Relaxed structures from a DFT study of an adlayer of CH3O on Si-terminated IrSi(011) (axes b < a < c)

They can include metastable forms and reference structures, such as a clean host or a free molecule. Learned potentials proposed many of the starting structures, and made any amorphous part.

A slab (C8H24Ir48O8Si48), relaxed in rev-vdW-DF2 with the first 48 atoms held:
136
Lattice="13.176 0 0 -5.5698 11.9409 0 0 0 25" pbc="T T F"
Si 6.923 2.416 6
Si -0.296 2.818 6
Si 2.237 5.401 6
Si 8.194 5.803 6
Si -2.449 8.386 6
Si 3.507 8.788 6
Si 6.04 11.371 6
Si -1.179 11.774 6
Ir 0.398 0.6 6.788
Ir 4.62 2.107 6.788
Ir 8.888 3.585 6.788
Ir -0.066 5.092 6.788
Ir 4.201 6.571 6.788
Ir 8.423 8.078 6.788
Ir -0.485 9.556 6.788
Ir 3.737 11.063 6.788
Ir 6.696 0.194 7.05
Ir 10.963 1.672 7.05
Ir 2.009 3.179 7.05
Ir 6.277 4.657 7.05
Ir -2.677 6.164 7.05
Ir 1.59 7.643 7.05
Ir 5.812 9.15 7.05
Ir -3.096 10.628 7.05
Si 2.703 0.961 7.837
Si 8.66 1.364 7.837
Si 11.193 3.947 7.837
Si 3.973 4.349 7.837
Si 6.506 6.932 7.837
Si -0.713 7.334 7.837
Si 1.82 9.917 7.837
Si 7.777 10.319 7.837
Si 12.434 0.724 8.916
Si 5.215 1.126 8.916
Si 7.747 3.709 8.916
Si 0.528 4.111 8.916
Si 3.061 6.694 8.916
Si 9.018 7.096 8.916
Si -1.625 9.68 8.916
Si 4.331 10.082 8.916
Ir 10.131 0.415 9.704
Ir 1.222 1.894 9.704
Ir 5.444 3.401 9.704
Ir 9.712 4.879 9.704
Ir 0.758 6.386 9.704
Ir 5.025 7.864 9.704
Ir -3.929 9.371 9.704
Ir 0.339 10.849 9.704
Ir 7.504 1.498 9.877
Ir -1.372 2.958 9.876
Ir 2.819 4.484 9.88
Ir 7.118 5.944 9.88
Ir -1.868 7.469 9.881
Ir 2.43 8.927 9.879
Ir 6.621 10.453 9.875
Ir -2.256 11.913 9.878
Si 3.505 2.265 10.7
Si 9.5 2.643 10.693
Si -1.184 5.252 10.699
Si 4.818 5.626 10.699
Si 7.31 8.235 10.696
Si 0.13 8.612 10.697
Si 2.62 11.222 10.696
Si -4.557 11.597 10.693
Si 0.126 2.068 11.929
Si 6.069 2.477 11.93
Si 8.612 5.053 11.935
Si 1.383 5.46 11.928
Si 3.916 8.035 11.928
Si -3.302 8.446 11.933
Si -0.761 11.027 11.931
Si 5.181 11.426 11.926
Ir 6.847 0.245 12.483
Ir 10.947 1.822 12.466
Ir 2.163 3.229 12.486
Ir 6.261 4.817 12.485
Ir -2.528 6.21 12.494
Ir 1.567 7.798 12.485
Ir 5.953 9.194 12.466
Ir -3.113 10.789 12.476
Ir 4.155 1.284 12.705
Ir 8.339 2.811 12.701
Ir -0.53 4.264 12.697
Ir 3.65 5.797 12.704
Ir 7.958 7.26 12.709
Ir -1.036 8.786 12.7
Ir 3.266 10.235 12.697
Ir 7.451 11.765 12.694
Si 9.046 0.601 13.588
Si 1.85 0.983 13.598
Si 4.362 3.59 13.593
Si 10.351 3.956 13.587
Si -0.332 6.572 13.593
Si 5.652 6.957 13.586
Si 8.143 9.564 13.589
Si 0.969 9.943 13.592
O 9.175 0.485 15.232
O 1.695 1.059 15.238
O 4.483 3.479 15.239
O 10.252 3.955 15.238
O -0.219 6.452 15.239
O 5.536 7.055 15.239
O 8.314 9.633 15.229
O 0.83 10.007 15.239
H 0.375 2.641 15.63
H 6.482 2.969 15.622
H 1.78 5.963 15.642
H 5.59 11.85 15.605
H 3.971 8.373 15.691
H 5.613 9.093 15.731
H -0.584 11.485 15.694
H 8.84 5.389 15.799
H -3.371 8.297 15.825
H 6.707 0.039 15.868
H 10.772 1.631 15.948
H -2.616 5.898 15.944
C 10.388 0.6 15.988
C 1.323 2.213 15.999
H 2.11 2.981 15.952
C 5.685 3.632 16.003
H 6.035 4.676 15.969
C 0.974 6.619 16.015
H 1.311 7.666 15.985
H 8.12 7.695 15.993
C 5.026 8.187 15.955
C 0.423 11.153 15.998
C 9.86 5.057 16.059
C 8.77 8.581 16.079
H 10.15 0.335 17.027
H 1.19 1.886 17.04
H 5.45 3.355 17.04
H 0.731 6.338 17.049
H 5.098 7.957 17.027
H 9.871 4.711 17.102
H 8.743 8.957 17.112
H 0.399 10.851 17.054

A slab (C8H24Ir48O8Si48), relaxed in rev-vdW-DF2 with the first 48 atoms held:
136
Lattice="13.176 0 0 -5.5698 11.9409 0 0 0 25" pbc="T T F"
Si 6.923 2.416 6
Si -0.296 2.818 6
Si 2.237 5.401 6
Si 8.194 5.803 6
Si -2.449 8.386 6
Si 3.507 8.788 6
Si 6.04 11.371 6
Si -1.179 11.774 6
Ir 0.398 0.6 6.788
Ir 4.62 2.107 6.788
Ir 8.888 3.585 6.788
Ir -0.066 5.092 6.788
Ir 4.201 6.571 6.788
Ir 8.423 8.078 6.788
Ir -0.485 9.556 6.788
Ir 3.737 11.063 6.788
Ir 6.696 0.194 7.05
Ir 10.963 1.672 7.05
Ir 2.009 3.179 7.05
Ir 6.277 4.657 7.05
Ir -2.677 6.164 7.05
Ir 1.59 7.643 7.05
Ir 5.812 9.15 7.05
Ir -3.096 10.628 7.05
Si 2.703 0.961 7.837
Si 8.66 1.364 7.837
Si 11.193 3.947 7.837
Si 3.973 4.349 7.837
Si 6.506 6.932 7.837
Si -0.713 7.334 7.837
Si 1.82 9.917 7.837
Si 7.777 10.319 7.837
Si 12.434 0.724 8.916
Si 5.215 1.126 8.916
Si 7.747 3.709 8.916
Si 0.528 4.111 8.916
Si 3.061 6.694 8.916
Si 9.018 7.096 8.916
Si -1.625 9.68 8.916
Si 4.331 10.082 8.916
Ir 10.131 0.415 9.704
Ir 1.222 1.894 9.704
Ir 5.444 3.401 9.704
Ir 9.712 4.879 9.704
Ir 0.758 6.386 9.704
Ir 5.025 7.864 9.704
Ir -3.929 9.371 9.704
Ir 0.339 10.849 9.704
Ir 7.504 1.498 9.881
Ir -1.373 2.956 9.879
Ir 2.817 4.482 9.875
Ir 7.117 5.943 9.878
Ir -1.869 7.468 9.877
Ir 2.431 8.928 9.876
Ir 6.622 10.454 9.88
Ir -2.255 11.915 9.88
Si 3.507 2.264 10.696
Si 9.503 2.641 10.697
Si -1.184 5.252 10.696
Si 4.816 5.626 10.693
Si 7.309 8.236 10.701
Si 0.127 8.614 10.693
Si 2.619 11.223 10.699
Si -4.555 11.596 10.699
Si 0.114 2.065 11.928
Si 6.071 2.476 11.933
Si 8.612 5.056 11.931
Si 1.378 5.455 11.926
Si 3.929 8.038 11.929
Si -3.304 8.447 11.93
Si -0.761 11.023 11.935
Si 5.186 11.431 11.929
Ir 6.845 0.239 12.494
Ir 10.94 1.828 12.485
Ir 2.15 3.224 12.467
Ir 6.26 4.818 12.476
Ir -2.525 6.215 12.485
Ir 1.574 7.792 12.465
Ir 5.966 9.199 12.486
Ir -3.111 10.787 12.485
Ir 4.155 1.289 12.709
Ir 8.337 2.816 12.7
Ir -0.537 4.264 12.697
Ir 3.648 5.794 12.693
Ir 7.958 7.254 12.706
Ir -1.033 8.781 12.701
Ir 3.274 10.234 12.697
Ir 7.454 11.768 12.704
Si 9.041 0.602 13.593
Si 1.85 0.987 13.586
Si 4.341 3.593 13.588
Si 10.342 3.973 13.592
Si -0.325 6.572 13.588
Si 5.653 6.954 13.598
Si 8.164 9.56 13.593
Si 0.979 9.926 13.587
O 9.155 0.485 15.239
O 1.736 1.08 15.239
O 4.512 3.662 15.229
O 10.197 4.031 15.238
O -0.189 6.456 15.232
O 5.495 7.03 15.237
O 8.282 9.455 15.241
O 0.879 9.924 15.238
H 8.881 5.615 15.64
H 1.796 5.875 15.591
H 4.183 8.622 15.619
H 0.193 2.43 15.676
H -2.926 8.875 15.669
H 5.566 11.884 15.66
H 6.018 2.337 15.812
H 1.851 3.107 15.766
H -0.534 11.354 15.804
H 10.726 1.672 15.945
H 1.415 7.596 15.94
H -3.29 10.619 15.911
H 1.185 11.87 15.94
C 10.353 0.638 16.01
H 4.34 1.722 15.996
C 1.237 2.213 15.961
C 9.827 5.182 16.009
H -2.557 5.945 15.969
C 1.029 6.567 15.98
C 5.124 8.185 15.998
H 5.918 8.947 15.96
C -3.69 9.598 16.003
C 4.984 2.614 16.076
C 0.488 11.026 16.059
H 1.277 1.964 17.03
H 9.688 4.847 17.046
H 0.796 6.299 17.021
H 4.977 7.856 17.036
H 10.101 0.403 17.053
H 4.963 2.99 17.108
H -3.944 9.396 17.053
H 0.506 10.681 17.103

A slab (C10H30Ir48O10Si48), relaxed in rev-vdW-DF2 with the first 48 atoms held:
146
Lattice="13.176 0 0 -5.5698 11.9409 0 0 0 25" pbc="T T F"
Si 6.923 2.416 6
Si -0.296 2.818 6
Si 2.237 5.401 6
Si 8.194 5.803 6
Si -2.449 8.386 6
Si 3.507 8.788 6
Si 6.04 11.371 6
Si -1.179 11.774 6
Ir 0.398 0.6 6.788
Ir 4.62 2.107 6.788
Ir 8.888 3.585 6.788
Ir -0.066 5.092 6.788
Ir 4.201 6.571 6.788
Ir 8.423 8.078 6.788
Ir -0.485 9.556 6.788
Ir 3.737 11.063 6.788
Ir 6.696 0.194 7.05
Ir 10.963 1.672 7.05
Ir 2.009 3.179 7.05
Ir 6.277 4.657 7.05
Ir -2.677 6.164 7.05
Ir 1.59 7.643 7.05
Ir 5.812 9.15 7.05
Ir -3.096 10.628 7.05
Si 2.703 0.961 7.837
Si 8.66 1.364 7.837
Si 11.193 3.947 7.837
Si 3.973 4.349 7.837
Si 6.506 6.932 7.837
Si -0.713 7.334 7.837
Si 1.82 9.917 7.837
Si 7.777 10.319 7.837
Si 12.434 0.724 8.916
Si 5.215 1.126 8.916
Si 7.747 3.709 8.916
Si 0.528 4.111 8.916
Si 3.061 6.694 8.916
Si 9.018 7.096 8.916
Si -1.625 9.68 8.916
Si 4.331 10.082 8.916
Ir 10.131 0.415 9.704
Ir 1.222 1.894 9.704
Ir 5.444 3.401 9.704
Ir 9.712 4.879 9.704
Ir 0.758 6.386 9.704
Ir 5.025 7.864 9.704
Ir -3.929 9.371 9.704
Ir 0.339 10.849 9.704
Ir 7.501 1.491 9.879
Ir 11.793 2.95 9.882
Ir 2.81 4.474 9.87
Ir -1.878 7.463 9.88
Ir 2.429 8.925 9.876
Ir 6.611 10.461 9.884
Ir -2.262 11.908 9.93
Ir 7.152 5.991 9.979
Si 3.492 2.272 10.692
Si 9.498 2.618 10.696
Si -1.176 5.239 10.689
Si 4.805 5.627 10.674
Si 7.295 8.308 10.712
Si 0.134 8.608 10.676
Si 2.63 11.212 10.685
Si -4.557 11.6 10.668
Si 0.065 2.041 11.896
Si 6.03 2.396 11.92
Si 8.581 4.931 11.895
Si 1.333 5.434 11.929
Si 3.913 8.023 11.924
Si -3.36 8.367 11.866
Si -0.839 10.982 11.898
Si 5.17 11.379 11.945
Ir 6.792 0.173 12.44
Ir 6.183 4.708 12.449
Ir 10.898 1.789 12.493
Ir 2.118 3.203 12.463
Ir -2.553 6.144 12.451
Ir 1.545 7.777 12.466
Ir -3.163 10.717 12.462
Ir 7.909 7.058 12.594
Ir -1.083 8.733 12.644
Ir 6.001 9.139 12.565
Ir 7.454 11.778 12.629
Ir 4.098 1.242 12.689
Ir 8.291 2.744 12.701
Ir -0.568 4.225 12.706
Ir 3.605 5.769 12.658
Ir 3.241 10.203 12.698
Si 8.99 0.536 13.594
Si 1.78 1.008 13.563
Si 4.307 3.547 13.575
Si 10.293 3.912 13.595
Si -0.367 6.547 13.561
Si 5.581 6.864 13.561
Si 0.906 9.905 13.565
Si 7.586 9.337 14.365
O -4.004 10.077 14.391
O 8.192 7.745 14.628
O 9.012 0.341 15.241
O 1.683 0.996 15.221
O 4.417 3.455 15.23
O 10.061 4.078 15.229
O -0.276 6.509 15.217
O 5.529 6.898 15.218
H -2.423 8.976 15.22
O 0.747 9.931 15.215
H 4.08 8.412 15.423
H 5.948 0.044 15.471
H 1.443 3.067 15.497
C -3.076 9.829 15.473
H 6.397 2.851 15.568
H 1.672 5.841 15.608
H 8.038 5.939 15.633
H -2.475 10.738 15.6
H 5.372 10.93 15.701
C 8.467 6.937 15.784
H -1.156 3.777 15.928
H 9.557 6.855 15.901
H 1.369 7.587 15.914
O 7.038 9.687 15.884
H 6.94 11.781 15.924
C 5.633 3.537 15.976
H 6.029 4.564 15.96
C 0.934 6.578 15.973
C 4.561 7.601 15.998
H 10.534 1.511 16.062
C 1.576 2.136 16.075
C 0.577 11.072 16.058
C 11.059 4.22 16.239
C 6.347 10.894 16.209
C 9.487 1.226 16.25
H 8.879 2.142 16.291
H 3.788 6.896 16.341
H -3.646 9.627 16.392
H -1.947 5.283 16.46
H 1.491 11.226 16.65
H 0.707 1.99 16.738
H 2.491 2.228 16.677
H 8.008 7.416 16.66
H -0.272 10.879 16.732
H 5.075 8.041 16.865
H 5.404 3.245 17.012
H 0.683 6.347 17.02
H 10.7 3.705 17.144
H 9.422 0.695 17.212
H 6.19 10.903 17.298

A slab (C10H30Ir48O10Si48), relaxed in rev-vdW-DF2 with the first 48 atoms held:
146
Lattice="13.176 0 0 -5.5698 11.9409 0 0 0 25" pbc="T T F"
Si 6.923 2.416 6
Si -0.296 2.818 6
Si 2.237 5.401 6
Si 8.194 5.803 6
Si -2.449 8.386 6
Si 3.507 8.788 6
Si 6.04 11.371 6
Si -1.179 11.774 6
Ir 0.398 0.6 6.788
Ir 4.62 2.107 6.788
Ir 8.888 3.585 6.788
Ir -0.066 5.092 6.788
Ir 4.201 6.571 6.788
Ir 8.423 8.078 6.788
Ir -0.485 9.556 6.788
Ir 3.737 11.063 6.788
Ir 6.696 0.194 7.05
Ir 10.963 1.672 7.05
Ir 2.009 3.179 7.05
Ir 6.277 4.657 7.05
Ir -2.677 6.164 7.05
Ir 1.59 7.643 7.05
Ir 5.812 9.15 7.05
Ir -3.096 10.628 7.05
Si 2.703 0.961 7.837
Si 8.66 1.364 7.837
Si 11.193 3.947 7.837
Si 3.973 4.349 7.837
Si 6.506 6.932 7.837
Si -0.713 7.334 7.837
Si 1.82 9.917 7.837
Si 7.777 10.319 7.837
Si 12.434 0.724 8.916
Si 5.215 1.126 8.916
Si 7.747 3.709 8.916
Si 0.528 4.111 8.916
Si 3.061 6.694 8.916
Si 9.018 7.096 8.916
Si -1.625 9.68 8.916
Si 4.331 10.082 8.916
Ir 10.131 0.415 9.704
Ir 1.222 1.894 9.704
Ir 5.444 3.401 9.704
Ir 9.712 4.879 9.704
Ir 0.758 6.386 9.704
Ir 5.025 7.864 9.704
Ir -3.929 9.371 9.704
Ir 0.339 10.849 9.704
Ir 7.502 1.493 9.885
Ir 11.798 2.951 9.877
Ir 2.814 4.48 9.871
Ir -1.876 7.467 9.88
Ir 2.429 8.93 9.883
Ir 6.618 10.468 9.878
Ir -2.26 11.91 9.935
Ir 7.15 5.993 9.983
Si 3.492 2.276 10.691
Si 9.501 2.625 10.685
Si -1.178 5.245 10.676
Si 4.804 5.63 10.682
Si 7.295 8.307 10.707
Si 0.136 8.607 10.691
Si 2.622 11.215 10.704
Si -4.555 11.597 10.684
Si 0.086 2.042 11.904
Si 6.039 2.417 11.92
Si 8.582 4.958 11.891
Si 1.346 5.455 11.928
Si 3.914 8.048 11.93
Si -3.349 8.381 11.869
Si -0.822 10.991 11.907
Si 5.157 11.387 11.932
Ir 2.114 3.227 12.449
Ir -2.564 6.158 12.438
Ir 6.794 0.195 12.467
Ir 10.921 1.788 12.465
Ir 6.197 4.727 12.457
Ir 1.563 7.788 12.484
Ir 5.981 9.162 12.524
Ir -3.137 10.711 12.468
Ir 7.895 7.088 12.615
Ir 4.098 1.263 12.694
Ir 8.308 2.76 12.689
Ir -0.571 4.237 12.684
Ir 3.625 5.78 12.68
Ir -1.064 8.726 12.677
Ir 3.234 10.231 12.736
Ir 7.441 11.745 12.66
Si 9.022 0.57 13.598
Si 1.782 1.011 13.553
Si 4.306 3.548 13.575
Si 10.304 3.915 13.58
Si -0.37 6.521 13.57
Si 5.578 6.915 13.574
Si 0.892 9.92 13.583
Si 7.693 9.656 14.28
O 8.222 7.986 14.513
O -3.837 10.256 14.496
O 9.264 0.712 15.235
O 1.761 1.232 15.194
O 4.543 3.597 15.217
O 10.261 4.209 15.213
O -0.143 6.513 15.213
O 5.535 7.075 15.228
H -2.426 8.894 15.236
O 0.796 10.19 15.216
H 5.094 10.031 15.365
H -0.31 1.486 15.457
C -2.894 9.858 15.503
H 1.148 4.909 15.604
H 9.539 6.834 15.624
H -2.12 10.636 15.555
H 5.715 1.922 15.666
H 8.329 3.54 15.69
H 7.799 6.364 15.735
C 8.504 7.204 15.688
H 3.558 7.573 15.705
O 7.147 10.07 15.787
H 3.993 5.843 15.929
C 0.605 1.27 16.035
C 4.829 2.463 16.041
H -0.584 4.621 15.988
C 0.223 5.37 15.992
C 4.358 6.878 16.016
H 3.972 1.773 16.068
H 7.443 0.331 16.193
C 9.307 3.736 16.163
H 1.425 8.466 16.221
C 5.794 10.21 16.2
C 8.519 0.121 16.296
H -0.315 8.812 16.332
C 0.683 9.275 16.301
H 3.081 10.969 16.313
H 0.479 0.301 16.541
H -3.417 9.78 16.468
H 9.669 2.805 16.623
H 8.363 7.843 16.571
H 5.642 11.233 16.575
H 0.758 2.065 16.781
H 9.19 4.509 16.937
H 0.396 5.717 17.022
H 5.584 9.485 17.003
H 5.036 2.837 17.054
H 4.626 7.082 17.064
H 8.892 0.547 17.239
H 0.855 9.842 17.228

A slab (C10H30Ir48O10Si48), relaxed in rev-vdW-DF2 with the first 48 atoms held:
146
Lattice="13.176 0 0 -5.5698 11.9409 0 0 0 25" pbc="T T F"
Si 6.923 2.416 6
Si -0.296 2.818 6
Si 2.237 5.401 6
Si 8.194 5.803 6
Si -2.449 8.386 6
Si 3.507 8.788 6
Si 6.04 11.371 6
Si -1.179 11.774 6
Ir 0.398 0.6 6.788
Ir 4.62 2.107 6.788
Ir 8.888 3.585 6.788
Ir -0.066 5.092 6.788
Ir 4.201 6.571 6.788
Ir 8.423 8.078 6.788
Ir -0.485 9.556 6.788
Ir 3.737 11.063 6.788
Ir 6.696 0.194 7.05
Ir 10.963 1.672 7.05
Ir 2.009 3.179 7.05
Ir 6.277 4.657 7.05
Ir -2.677 6.164 7.05
Ir 1.59 7.643 7.05
Ir 5.812 9.15 7.05
Ir -3.096 10.628 7.05
Si 2.703 0.961 7.837
Si 8.66 1.364 7.837
Si 11.193 3.947 7.837
Si 3.973 4.349 7.837
Si 6.506 6.932 7.837
Si -0.713 7.334 7.837
Si 1.82 9.917 7.837
Si 7.777 10.319 7.837
Si 12.434 0.724 8.916
Si 5.215 1.126 8.916
Si 7.747 3.709 8.916
Si 0.528 4.111 8.916
Si 3.061 6.694 8.916
Si 9.018 7.096 8.916
Si -1.625 9.68 8.916
Si 4.331 10.082 8.916
Ir 10.131 0.415 9.704
Ir 1.222 1.894 9.704
Ir 5.444 3.401 9.704
Ir 9.712 4.879 9.704
Ir 0.758 6.386 9.704
Ir 5.025 7.864 9.704
Ir -3.929 9.371 9.704
Ir 0.339 10.849 9.704
Ir 7.5 1.489 9.886
Ir -1.378 2.955 9.873
Ir 2.811 4.479 9.868
Ir -1.878 7.463 9.88
Ir 2.431 8.929 9.879
Ir 6.617 10.461 9.879
Ir -2.259 11.91 9.932
Ir 7.15 5.995 9.98
Si 3.496 2.276 10.685
Si 9.496 2.629 10.677
Si -1.179 5.242 10.688
Si 4.812 5.627 10.669
Si 7.292 8.303 10.723
Si 0.137 8.607 10.676
Si 2.621 11.214 10.706
Si -4.558 11.598 10.68
Si 0.085 2.036 11.911
Si 6.041 2.402 11.925
Si 8.569 4.957 11.891
Si 1.332 5.445 11.928
Si 3.919 8.035 11.93
Si -3.365 8.37 11.874
Si -0.808 10.986 11.903
Si 5.162 11.379 11.927
Ir 10.925 1.788 12.442
Ir 2.113 3.208 12.445
Ir -2.572 6.156 12.445
Ir -3.135 10.709 12.449
Ir 6.81 0.186 12.489
Ir 6.182 4.707 12.457
Ir 1.557 7.785 12.466
Ir 5.972 9.154 12.545
Ir 3.608 5.771 12.644
Ir 7.881 7.082 12.64
Ir -1.071 8.725 12.648
Ir 4.11 1.246 12.676
Ir 8.31 2.749 12.687
Ir -0.571 4.238 12.707
Ir 3.244 10.216 12.725
Ir 7.437 11.731 12.66
Si 1.801 1 13.542
Si 9.047 0.562 13.588
Si 4.284 3.548 13.569
Si 10.299 3.919 13.567
Si -0.382 6.543 13.577
Si 5.569 6.874 13.577
Si 0.906 9.9 13.587
Si 7.707 9.693 14.299
O -3.799 10.187 14.452
O 8.086 7.994 14.568
O 9.274 0.507 15.238
O 1.766 1.004 15.195
O 4.284 3.48 15.23
O 10.193 4.162 15.215
O -0.181 6.625 15.216
O 5.478 6.915 15.24
O 0.743 9.926 15.233
H -2.292 9.081 15.399
H 11.333 0.223 15.544
H 0.238 2.408 15.51
H 8.131 4.386 15.486
H 9.594 6.897 15.495
C -2.866 10.013 15.533
H -2.182 10.871 15.522
H 3.576 7.716 15.647
H 0.215 11.918 15.635
H 10.768 1.9 15.739
H 6.155 2.64 15.665
H 1.104 5.053 15.717
C 8.604 7.321 15.726
H 3.697 5.93 15.751
H 5.145 9.777 15.823
O 7.204 10.19 15.801
C 10.501 0.845 15.902
C 4.229 6.876 15.943
C 1.129 1.986 16.009
C 9.005 3.933 15.979
H 7.896 6.528 16
H 8.809 2.857 16.104
C 5.441 3.385 16.058
H 5.945 4.363 16.128
H -0.631 4.785 16.102
C 0.175 5.536 16.067
C 0.763 11.073 16.086
H 1.834 2.802 16.23
H 1.799 11.393 16.279
C 6.034 9.73 16.477
H -3.425 10.007 16.479
H 8.678 8.044 16.55
H 6.166 8.691 16.811
H 0.818 1.497 16.944
H 10.346 0.669 16.977
H 9.152 4.395 16.968
H 4.452 6.954 17.017
H 0.278 10.787 17.031
H 5.11 3.072 17.059
H 0.339 5.945 17.075
H 5.876 10.38 17.348

A slab (C10H30Ir48O10Si48), relaxed in rev-vdW-DF2 with the first 48 atoms held:
146
Lattice="13.176 0 0 -5.5698 11.9409 0 0 0 25" pbc="T T F"
Si 6.923 2.416 6
Si -0.296 2.818 6
Si 2.237 5.401 6
Si 8.194 5.803 6
Si -2.449 8.386 6
Si 3.507 8.788 6
Si 6.04 11.371 6
Si -1.179 11.774 6
Ir 0.398 0.6 6.788
Ir 4.62 2.107 6.788
Ir 8.888 3.585 6.788
Ir -0.066 5.092 6.788
Ir 4.201 6.571 6.788
Ir 8.423 8.078 6.788
Ir -0.485 9.556 6.788
Ir 3.737 11.063 6.788
Ir 6.696 0.194 7.05
Ir 10.963 1.672 7.05
Ir 2.009 3.179 7.05
Ir 6.277 4.657 7.05
Ir -2.677 6.164 7.05
Ir 1.59 7.643 7.05
Ir 5.812 9.15 7.05
Ir -3.096 10.628 7.05
Si 2.703 0.961 7.837
Si 8.66 1.364 7.837
Si 11.193 3.947 7.837
Si 3.973 4.349 7.837
Si 6.506 6.932 7.837
Si -0.713 7.334 7.837
Si 1.82 9.917 7.837
Si 7.777 10.319 7.837
Si 12.434 0.724 8.916
Si 5.215 1.126 8.916
Si 7.747 3.709 8.916
Si 0.528 4.111 8.916
Si 3.061 6.694 8.916
Si 9.018 7.096 8.916
Si -1.625 9.68 8.916
Si 4.331 10.082 8.916
Ir 10.131 0.415 9.704
Ir 1.222 1.894 9.704
Ir 5.444 3.401 9.704
Ir 9.712 4.879 9.704
Ir 0.758 6.386 9.704
Ir 5.025 7.864 9.704
Ir -3.929 9.371 9.704
Ir 0.339 10.849 9.704
Ir 7.502 1.492 9.88
Ir 11.792 2.95 9.883
Ir 2.81 4.472 9.868
Ir -1.879 7.462 9.878
Ir 2.429 8.926 9.874
Ir 6.612 10.463 9.885
Ir -2.262 11.91 9.931
Ir 7.154 5.992 9.979
Si 3.494 2.269 10.692
Si 9.5 2.616 10.697
Si -1.176 5.238 10.689
Si 4.805 5.626 10.668
Si 7.296 8.31 10.711
Si 0.132 8.61 10.672
Si 2.63 11.212 10.688
Si -4.556 11.6 10.671
Si 0.06 2.041 11.897
Si 6.034 2.399 11.922
Si 8.586 4.932 11.895
Si 1.328 5.43 11.93
Si 3.912 8.026 11.922
Si -3.362 8.371 11.868
Si -0.835 10.986 11.903
Si 5.173 11.383 11.946
Ir 6.795 0.174 12.444
Ir 6.188 4.71 12.441
Ir -2.553 6.148 12.447
Ir 10.896 1.791 12.502
Ir 2.11 3.2 12.45
Ir 1.545 7.772 12.455
Ir -3.159 10.722 12.471
Ir 3.603 5.766 12.649
Ir 7.907 7.057 12.592
Ir -1.085 8.735 12.64
Ir 6.001 9.139 12.561
Ir 7.457 11.785 12.634
Ir 4.104 1.254 12.7
Ir 8.292 2.749 12.701
Ir -0.572 4.226 12.708
Ir 3.245 10.204 12.7
Si 8.99 0.54 13.598
Si 1.79 1.001 13.559
Si 4.292 3.557 13.573
Si 10.292 3.917 13.6
Si -0.371 6.551 13.56
Si 5.576 6.856 13.556
Si 0.916 9.892 13.555
Si 7.567 9.297 14.374
O -4.032 10.055 14.389
O 8.199 7.717 14.638
O 9.003 0.358 15.248
O 1.771 0.999 15.225
O 4.431 3.65 15.223
O 10.057 4.091 15.233
O -0.297 6.525 15.216
O 5.547 6.918 15.207
H -2.444 8.958 15.21
O 0.762 9.904 15.208
H 3.947 8.262 15.452
C -3.111 9.796 15.476
H -0.347 11.657 15.506
H 6.09 2.426 15.607
H 1.636 5.832 15.631
H 7.946 5.907 15.625
H -2.526 10.711 15.632
H 1.842 3.042 15.704
H 5.31 10.841 15.704
C 8.402 6.89 15.798
H -1.123 4.024 15.884
H 9.485 6.779 15.948
H 1.352 7.581 15.937
O 7.015 9.651 15.89
H 6.853 11.741 15.893
H 10.565 1.517 16.009
C 1.365 2.104 16.033
H 0.268 2.226 15.989
C 0.904 6.577 15.988
C 4.505 7.482 16
C 0.421 11.04 16.003
C 5.124 2.722 16.053
C 9.528 1.23 16.244
H 4.515 1.817 16.214
C 11.044 4.282 16.243
C 6.292 10.841 16.202
H 1.311 11.663 16.179
H 8.923 2.146 16.323
H 3.807 6.687 16.307
H -3.685 9.564 16.384
H -2.116 5.334 16.563
H 7.927 7.377 16.66
H 4.965 7.936 16.89
H 5.31 3.212 17.02
H 0.636 6.347 17.031
H 0.025 10.67 16.961
H 1.66 1.887 17.07
H 10.785 3.641 17.102
H 9.508 0.687 17.202
H 6.148 10.866 17.292
